Relaxed structures from a DFT study of B on C's site at the Frank partial of interstitial type in C (Fd-3m)

They can include metastable forms and reference structures, such as a clean host or a free molecule. Learned potentials proposed many of the starting structures, and made any amorphous part.

Carriers that the clean core traps (C624, charge +2), relaxed in r2SCAN:
624
Lattice="13.1884 -13.3421 0.0001 13.2961 13.3421 0.0001 0 0 10.0687" pbc="T T T"
C 16.675 -8.151 0.006
C 16.7 -6.62 0.032
C 12.281 -6.459 0.007
C 9.327 -6.073 0.001
C 13.759 -5.958 0.023
C 9.311 -4.506 0.027
C 10.789 -3.916 0.046
C 15.317 3.925 0.046
C 16.795 4.514 0.026
C 12.347 5.966 0.023
C 16.779 6.082 0
C 13.825 6.468 0.007
C 9.406 6.629 0.031
C 9.431 8.159 0.005
C 18.185 -6.25 0.054
C 18.207 -4.683 0.07
C 13.769 -4.416 0.05
C 19.685 -4.319 0.072
C 15.264 -3.949 0.068
C 19.735 -2.734 0.092
C 15.285 -2.382 0.098
C 10.781 -2.345 0.08
C 7.78 -1.949 0.082
C 16.787 -1.917 0.127
C 12.288 -1.817 0.088
C 12.301 -0.249 0.115
C 13.805 0.257 0.114
C 13.818 1.825 0.088
C 9.319 1.926 0.128
C 18.326 1.957 0.082
C 10.821 2.39 0.099
C 15.325 2.353 0.079
C 6.371 2.742 0.094
C 10.841 3.957 0.068
C 6.421 4.327 0.074
C 12.338 4.425 0.05
C 7.899 4.691 0.071
C 7.921 6.258 0.053
C 16.779 -0.298 0.192
C 9.328 0.307 0.193
C 7.852 -0.159 0.296
C 18.254 0.168 0.295
C 5.333 -0.903 1.006
C 20.774 0.912 1.006
C 23.573 -1.251 1.141
C 3.878 -0.723 1.071
C 22.238 -0.706 1.093
C 3.868 0.714 1.095
C 22.228 0.732 1.071
C 2.534 1.26 1.142
C 24.912 1.278 1.149
C 14.491 12.073 1.149
C 12.997 -12.575 1.156
C 15.847 -10.581 1.205
C 11.584 -10.527 1.188
C 13.008 -10.006 1.203
C 8.633 -8.697 1.218
C 13.011 -8.491 1.233
C 10.089 -8.068 1.23
C 14.474 -8.01 1.249
C 7.133 -6.307 1.24
C 7.116 -4.749 1.244
C 4.122 -3.137 1.188
C 21.948 -3.108 1.224
C 23.447 -2.752 1.204
C 5.551 -2.391 1.181
C 20.555 2.4 1.181
C 4.158 3.116 1.226
C 21.984 3.145 1.189
C 18.99 4.758 1.244
C 18.973 6.316 1.24
C 11.632 8.018 1.248
C 16.017 8.076 1.229
C 13.095 8.499 1.232
C 17.473 8.706 1.217
C 13.098 10.015 1.202
C 14.523 10.536 1.187
C 13.109 12.584 1.155
C 17.392 -8.722 1.263
C 18.909 -6.846 1.313
C 10.07 -6.536 1.255
C 14.49 -6.486 1.277
C 15.976 -6.055 1.295
C 11.541 -5.963 1.271
C 20.407 -4.929 1.31
C 15.997 -4.503 1.321
C 11.535 -4.415 1.299
C 17.487 -4.088 1.338
C 8.565 -4.038 1.289
C 13.027 -3.894 1.314
C 8.534 -2.418 1.331
C 13.035 -2.338 1.342
C 10.033 -1.832 1.348
C 16.073 1.841 1.348
C 13.072 2.346 1.342
C 17.572 2.426 1.33
C 13.079 3.902 1.314
C 17.541 4.047 1.288
C 8.619 4.096 1.339
C 14.571 4.424 1.299
C 10.11 4.511 1.321
C 5.698 4.937 1.311
C 14.566 5.971 1.271
C 10.13 6.063 1.294
C 11.616 6.495 1.276
C 16.036 6.544 1.255
C 7.197 6.855 1.313
C 8.713 8.731 1.261
C 17.522 -2.493 1.376
C 19.02 -2.089 1.421
C 14.543 -1.841 1.358
C 14.549 -0.267 1.382
C 10.061 -0.232 1.413
C 16.046 0.241 1.413
C 11.558 0.275 1.383
C 11.563 1.85 1.358
C 7.085 2.099 1.423
C 8.585 2.501 1.377
C 18.983 -0.426 1.664
C 7.123 0.435 1.665
C 5.733 -0.068 2.156
C 20.372 0.077 2.155
C 21.468 -1.038 2.341
C 4.638 1.047 2.342
C 13.672 -12.064 2.417
C 3.359 -2.731 2.433
C 3.251 -1.243 2.361
C 1.861 -0.754 2.395
C 24.251 -0.749 2.402
C 1.855 0.757 2.404
C 24.245 0.763 2.395
C 22.855 1.251 2.361
C 22.747 2.74 2.434
C 12.434 12.072 2.417
C 13.71 -10.524 2.456
C 10.864 -10.033 2.453
C 15.156 -10.044 2.47
C 10.834 -8.528 2.483
C 15.19 -8.543 2.502
C 16.675 -8.151 2.523
C 12.284 -7.986 2.497
C 7.867 -6.741 2.499
C 16.7 -6.62 2.549
C 12.281 -6.459 2.525
C 9.327 -6.073 2.518
C 13.759 -5.958 2.54
C 9.311 -4.506 2.544
C 6.38 -4.322 2.49
C 6.323 -2.762 2.477
C 21.243 -2.512 2.477
C 4.862 2.521 2.478
C 19.783 2.771 2.477
C 19.726 4.331 2.49
C 16.795 4.514 2.544
C 21.185 5.063 2.484
C 12.347 5.966 2.54
C 16.779 6.082 2.518
C 13.825 6.468 2.524
C 9.406 6.629 2.548
C 18.24 6.75 2.498
C 13.822 7.994 2.496
C 9.431 8.159 2.522
C 18.217 8.288 2.484
C 15.272 8.536 2.482
C 10.916 8.552 2.501
C 15.242 10.041 2.452
C 10.95 10.053 2.468
C 12.396 10.532 2.455
C 18.185 -6.25 2.571
C 18.207 -4.683 2.588
C 13.769 -4.416 2.568
C 19.685 -4.319 2.589
C 10.789 -3.916 2.563
C 15.264 -3.949 2.585
C 19.735 -2.734 2.609
C 15.285 -2.382 2.615
C 10.781 -2.345 2.597
C 7.78 -1.949 2.599
C 16.787 -1.917 2.645
C 12.288 -1.817 2.605
C 12.301 -0.249 2.632
C 13.805 0.257 2.632
C 13.818 1.825 2.605
C 9.319 1.926 2.646
C 18.326 1.957 2.599
C 10.821 2.39 2.616
C 15.325 2.353 2.596
C 6.371 2.742 2.611
C 15.317 3.925 2.563
C 10.841 3.957 2.585
C 6.421 4.327 2.591
C 12.338 4.425 2.568
C 7.899 4.691 2.588
C 7.921 6.258 2.571
C 16.779 -0.298 2.709
C 9.328 0.307 2.71
C 7.852 -0.159 2.813
C 18.254 0.168 2.812
C 5.333 -0.903 3.523
C 20.774 0.912 3.523
C 3.878 -0.723 3.588
C 22.238 -0.706 3.61
C 3.868 0.714 3.612
C 22.228 0.732 3.588
C 12.997 -12.576 3.673
C 15.847 -10.581 3.722
C 11.584 -10.527 3.706
C 13.008 -10.006 3.721
C 8.633 -8.697 3.735
C 10.089 -8.068 3.747
C 4.122 -3.137 3.705
C 21.948 -3.108 3.741
C 23.447 -2.752 3.721
C 5.551 -2.391 3.698
C 23.573 -1.251 3.658
C 2.534 1.26 3.659
C 24.912 1.278 3.666
C 20.555 2.4 3.699
C 4.158 3.116 3.743
C 21.984 3.145 3.706
C 16.017 8.076 3.747
C 13.095 8.499 3.749
C 17.473 8.706 3.734
C 13.098 10.015 3.719
C 14.523 10.536 3.704
C 14.491 12.073 3.666
C 13.109 12.584 3.672
C 17.392 -8.722 3.78
C 13.011 -8.491 3.75
C 14.474 -8.01 3.766
C 18.909 -6.846 3.83
C 10.07 -6.536 3.772
C 14.49 -6.486 3.794
C 7.133 -6.307 3.757
C 15.976 -6.055 3.812
C 11.541 -5.963 3.788
C 20.407 -4.929 3.827
C 7.116 -4.749 3.761
C 15.997 -4.503 3.838
C 11.535 -4.415 3.816
C 8.565 -4.038 3.806
C 13.027 -3.894 3.831
C 8.534 -2.418 3.848
C 17.572 2.426 3.848
C 13.079 3.902 3.831
C 17.541 4.047 3.806
C 14.571 4.424 3.816
C 10.11 4.511 3.838
C 18.99 4.758 3.761
C 5.698 4.937 3.828
C 14.566 5.971 3.788
C 10.13 6.063 3.811
C 18.973 6.316 3.757
C 11.616 6.495 3.793
C 16.036 6.544 3.772
C 7.197 6.855 3.83
C 11.632 8.018 3.765
C 8.713 8.731 3.778
C 17.487 -4.088 3.855
C 17.522 -2.493 3.893
C 13.035 -2.338 3.859
C 19.02 -2.09 3.938
C 10.033 -1.832 3.865
C 14.543 -1.841 3.875
C 14.549 -0.267 3.9
C 10.061 -0.232 3.93
C 16.045 0.241 3.93
C 11.557 0.275 3.9
C 11.563 1.85 3.876
C 16.073 1.841 3.865
C 7.085 2.099 3.94
C 13.072 2.346 3.859
C 8.585 2.501 3.894
C 8.619 4.096 3.856
C 18.983 -0.426 4.182
C 7.123 0.435 4.183
C 5.733 -0.068 4.673
C 20.372 0.077 4.672
C 13.672 -12.064 4.935
C 3.251 -1.243 4.878
C 21.468 -1.038 4.858
C 1.861 -0.754 4.912
C 24.251 -0.749 4.919
C 1.855 0.757 4.921
C 24.245 0.763 4.912
C 4.638 1.047 4.859
C 22.855 1.251 4.878
C 12.434 12.072 4.934
C 13.71 -10.524 4.973
C 10.864 -10.033 4.97
C 15.156 -10.044 4.987
C 10.834 -8.528 5
C 15.19 -8.543 5.019
C 16.675 -8.151 5.041
C 12.284 -7.986 5.014
C 7.867 -6.741 5.016
C 12.281 -6.459 5.042
C 9.327 -6.073 5.035
C 6.38 -4.322 5.007
C 6.323 -2.762 4.994
C 3.359 -2.731 4.95
C 21.243 -2.512 4.994
C 4.862 2.521 4.996
C 22.747 2.74 4.951
C 19.783 2.771 4.994
C 19.726 4.331 5.007
C 21.185 5.063 5.001
C 16.779 6.081 5.035
C 13.825 6.468 5.041
C 18.24 6.75 5.016
C 13.822 7.994 5.013
C 9.431 8.159 5.039
C 18.217 8.288 5.001
C 15.272 8.536 4.999
C 10.916 8.552 5.018
C 15.242 10.041 4.969
C 10.95 10.053 4.986
C 12.396 10.532 4.972
C 16.7 -6.62 5.066
C 18.185 -6.25 5.088
C 13.759 -5.958 5.057
C 18.207 -4.683 5.105
C 9.311 -4.506 5.061
C 13.769 -4.416 5.085
C 19.685 -4.319 5.107
C 10.789 -3.916 5.08
C 15.264 -3.949 5.102
C 19.735 -2.734 5.126
C 15.285 -2.382 5.133
C 10.781 -2.345 5.114
C 7.78 -1.949 5.117
C 12.288 -1.817 5.122
C 12.301 -0.249 5.149
C 13.805 0.257 5.149
C 13.818 1.825 5.122
C 18.326 1.957 5.116
C 10.821 2.39 5.133
C 15.325 2.353 5.114
C 6.371 2.742 5.128
C 15.317 3.925 5.08
C 10.841 3.957 5.102
C 6.421 4.327 5.108
C 12.338 4.425 5.085
C 16.795 4.514 5.061
C 7.899 4.691 5.105
C 12.347 5.966 5.057
C 7.921 6.258 5.088
C 9.406 6.629 5.065
C 16.787 -1.917 5.162
C 16.779 -0.298 5.226
C 9.328 0.307 5.227
C 9.319 1.926 5.163
C 7.852 -0.159 5.33
C 18.253 0.169 5.33
C 5.333 -0.903 6.04
C 20.773 0.912 6.04
C 3.878 -0.723 6.105
C 22.238 -0.706 6.127
C 3.868 0.714 6.129
C 22.228 0.732 6.105
C 12.997 -12.576 6.19
C 15.847 -10.581 6.24
C 11.584 -10.527 6.223
C 13.008 -10.006 6.238
C 4.122 -3.137 6.223
C 23.447 -2.752 6.238
C 5.551 -2.391 6.215
C 23.573 -1.251 6.175
C 2.534 1.26 6.176
C 24.911 1.278 6.183
C 20.555 2.4 6.216
C 21.984 3.145 6.223
C 13.098 10.015 6.237
C 14.523 10.536 6.222
C 14.491 12.073 6.183
C 13.109 12.584 6.189
C 8.633 -8.697 6.252
C 17.392 -8.722 6.297
C 13.011 -8.491 6.267
C 10.089 -8.068 6.264
C 14.474 -8.01 6.283
C 18.909 -6.846 6.348
C 10.07 -6.536 6.29
C 14.49 -6.486 6.311
C 7.133 -6.307 6.274
C 15.976 -6.055 6.329
C 11.54 -5.963 6.305
C 20.407 -4.929 6.345
C 7.116 -4.749 6.278
C 11.535 -4.415 6.333
C 8.565 -4.038 6.323
C 13.027 -3.894 6.348
C 21.948 -3.108 6.259
C 4.158 3.116 6.26
C 13.078 3.902 6.348
C 17.541 4.047 6.323
C 14.571 4.424 6.333
C 18.99 4.758 6.278
C 5.698 4.937 6.346
C 14.565 5.971 6.305
C 10.13 6.063 6.329
C 18.973 6.316 6.274
C 11.616 6.495 6.31
C 16.036 6.544 6.289
C 7.197 6.855 6.347
C 11.632 8.018 6.282
C 16.017 8.076 6.264
C 13.095 8.499 6.266
C 8.713 8.731 6.295
C 17.473 8.706 6.251
C 15.997 -4.503 6.355
C 17.487 -4.088 6.373
C 17.522 -2.493 6.41
C 8.534 -2.418 6.365
C 13.035 -2.338 6.376
C 10.033 -1.832 6.383
C 14.543 -1.841 6.392
C 14.549 -0.267 6.417
C 10.061 -0.232 6.447
C 16.045 0.241 6.447
C 11.558 0.275 6.417
C 11.563 1.85 6.393
C 16.073 1.841 6.382
C 13.072 2.346 6.376
C 17.572 2.426 6.365
C 8.585 2.501 6.411
C 8.619 4.096 6.373
C 10.11 4.511 6.355
C 19.02 -2.09 6.455
C 7.085 2.099 6.457
C 18.983 -0.426 6.699
C 7.123 0.435 6.7
C 5.733 -0.068 7.191
C 20.372 0.077 7.19
C 3.251 -1.243 7.395
C 21.468 -1.038 7.375
C 1.861 -0.754 7.429
C 24.251 -0.749 7.437
C 1.855 0.757 7.438
C 24.245 0.763 7.429
C 4.638 1.047 7.376
C 22.855 1.251 7.395
C 13.672 -12.064 7.452
C 13.71 -10.524 7.49
C 10.864 -10.033 7.487
C 15.156 -10.044 7.504
C 10.834 -8.528 7.517
C 15.19 -8.543 7.536
C 12.284 -7.986 7.531
C 7.867 -6.741 7.533
C 6.38 -4.322 7.524
C 6.323 -2.762 7.511
C 3.359 -2.731 7.467
C 21.243 -2.512 7.511
C 4.862 2.521 7.513
C 22.747 2.74 7.468
C 19.782 2.77 7.511
C 19.726 4.331 7.524
C 21.185 5.062 7.518
C 18.24 6.75 7.533
C 13.822 7.994 7.531
C 18.217 8.288 7.518
C 15.272 8.536 7.516
C 10.916 8.552 7.535
C 15.242 10.041 7.486
C 10.95 10.053 7.503
C 12.396 10.532 7.489
C 12.434 12.072 7.451
C 16.675 -8.151 7.558
C 16.7 -6.62 7.583
C 12.281 -6.459 7.559
C 18.185 -6.25 7.605
C 9.327 -6.073 7.552
C 13.759 -5.958 7.575
C 18.207 -4.683 7.622
C 9.311 -4.506 7.578
C 13.769 -4.416 7.602
C 19.685 -4.319 7.624
C 10.789 -3.916 7.598
C 15.264 -3.949 7.619
C 19.735 -2.734 7.643
C 15.285 -2.382 7.65
C 10.781 -2.345 7.631
C 7.78 -1.949 7.634
C 12.288 -1.817 7.64
C 13.818 1.825 7.639
C 18.326 1.957 7.633
C 15.325 2.353 7.631
C 6.371 2.742 7.645
C 15.317 3.925 7.597
C 10.841 3.957 7.619
C 6.421 4.327 7.625
C 12.338 4.425 7.602
C 16.795 4.514 7.578
C 7.899 4.691 7.622
C 12.347 5.966 7.574
C 16.779 6.081 7.552
C 7.921 6.258 7.605
C 13.825 6.468 7.558
C 9.406 6.629 7.583
C 9.431 8.159 7.557
C 16.787 -1.917 7.679
C 16.779 -0.298 7.743
C 12.301 -0.249 7.666
C 9.328 0.307 7.744
C 13.805 0.257 7.666
C 9.319 1.926 7.68
C 10.821 2.39 7.65
C 7.852 -0.159 7.847
C 18.254 0.169 7.846
C 5.333 -0.903 8.558
C 3.878 -0.723 8.622
C 22.238 -0.706 8.645
C 3.868 0.714 8.646
C 22.228 0.732 8.623
C 20.774 0.912 8.557
C 12.997 -12.575 8.707
C 11.584 -10.527 8.74
C 4.122 -3.137 8.74
C 5.551 -2.391 8.733
C 23.573 -1.251 8.692
C 2.534 1.26 8.693
C 24.911 1.278 8.701
C 20.555 2.4 8.733
C 21.984 3.145 8.74
C 14.523 10.536 8.739
C 14.491 12.073 8.7
C 13.109 12.584 8.706
C 15.847 -10.581 8.757
C 13.008 -10.006 8.755
C 8.633 -8.697 8.769
C 17.392 -8.722 8.814
C 13.011 -8.491 8.784
C 10.089 -8.068 8.782
C 14.474 -8.01 8.8
C 10.07 -6.536 8.807
C 14.49 -6.486 8.828
C 7.133 -6.307 8.792
C 15.976 -6.055 8.846
C 11.54 -5.963 8.823
C 7.116 -4.749 8.795
C 8.565 -4.038 8.84
C 21.948 -3.108 8.776
C 23.447 -2.753 8.755
C 4.158 3.116 8.777
C 17.541 4.047 8.84
C 18.99 4.758 8.795
C 14.566 5.971 8.822
C 10.13 6.063 8.846
C 18.973 6.316 8.792
C 11.616 6.495 8.828
C 16.036 6.544 8.806
C 11.632 8.018 8.799
C 16.017 8.076 8.781
C 13.095 8.499 8.783
C 8.714 8.731 8.813
C 17.473 8.706 8.768
C 13.098 10.015 8.754
C 18.909 -6.846 8.865
C 20.407 -4.929 8.862
C 15.997 -4.503 8.872
C 11.535 -4.415 8.851
C 17.487 -4.088 8.89
C 13.027 -3.894 8.866
C 17.522 -2.493 8.927
C 8.534 -2.418 8.883
C 13.035 -2.338 8.893
C 10.033 -1.832 8.9
C 14.543 -1.841 8.91
C 14.549 -0.267 8.934
C 11.558 0.275 8.934
C 11.563 1.85 8.91
C 16.073 1.841 8.899
C 13.072 2.346 8.893
C 17.572 2.426 8.882
C 8.585 2.501 8.929
C 13.079 3.902 8.865
C 8.619 4.096 8.891
C 14.571 4.424 8.85
C 10.11 4.511 8.872
C 5.698 4.937 8.863
C 7.197 6.855 8.864
C 19.02 -2.09 8.972
C 10.061 -0.232 8.965
C 16.045 0.241 8.964
C 7.085 2.099 8.974
C 18.983 -0.425 9.215
C 7.123 0.435 9.217
C 5.733 -0.068 9.708
C 20.372 0.077 9.707
C 3.251 -1.243 9.912
C 21.468 -1.038 9.892
C 1.861 -0.754 9.946
C 24.245 0.763 9.947
C 4.638 1.047 9.893
C 22.855 1.251 9.912
C 13.672 -12.064 9.969
C 13.71 -10.524 10.008
C 10.864 -10.033 10.004
C 15.156 -10.044 10.021
C 10.834 -8.528 10.034
C 12.284 -7.986 10.049
C 6.38 -4.322 10.041
C 6.323 -2.762 10.029
C 3.359 -2.731 9.984
C 21.243 -2.512 10.028
C 24.251 -0.749 9.954
C 1.855 0.757 9.955
C 4.862 2.521 10.03
C 22.747 2.74 9.985
C 19.783 2.771 10.028
C 19.726 4.331 10.041
C 21.185 5.063 10.035
C 13.822 7.994 10.048
C 18.217 8.288 10.035
C 15.272 8.536 10.033
C 15.242 10.041 10.004
C 10.95 10.053 10.02
C 12.396 10.532 10.006
C 12.434 12.072 9.968
C 15.19 -8.543 10.054
C 7.867 -6.741 10.05
C 18.24 6.75 10.05
C 10.916 8.552 10.052
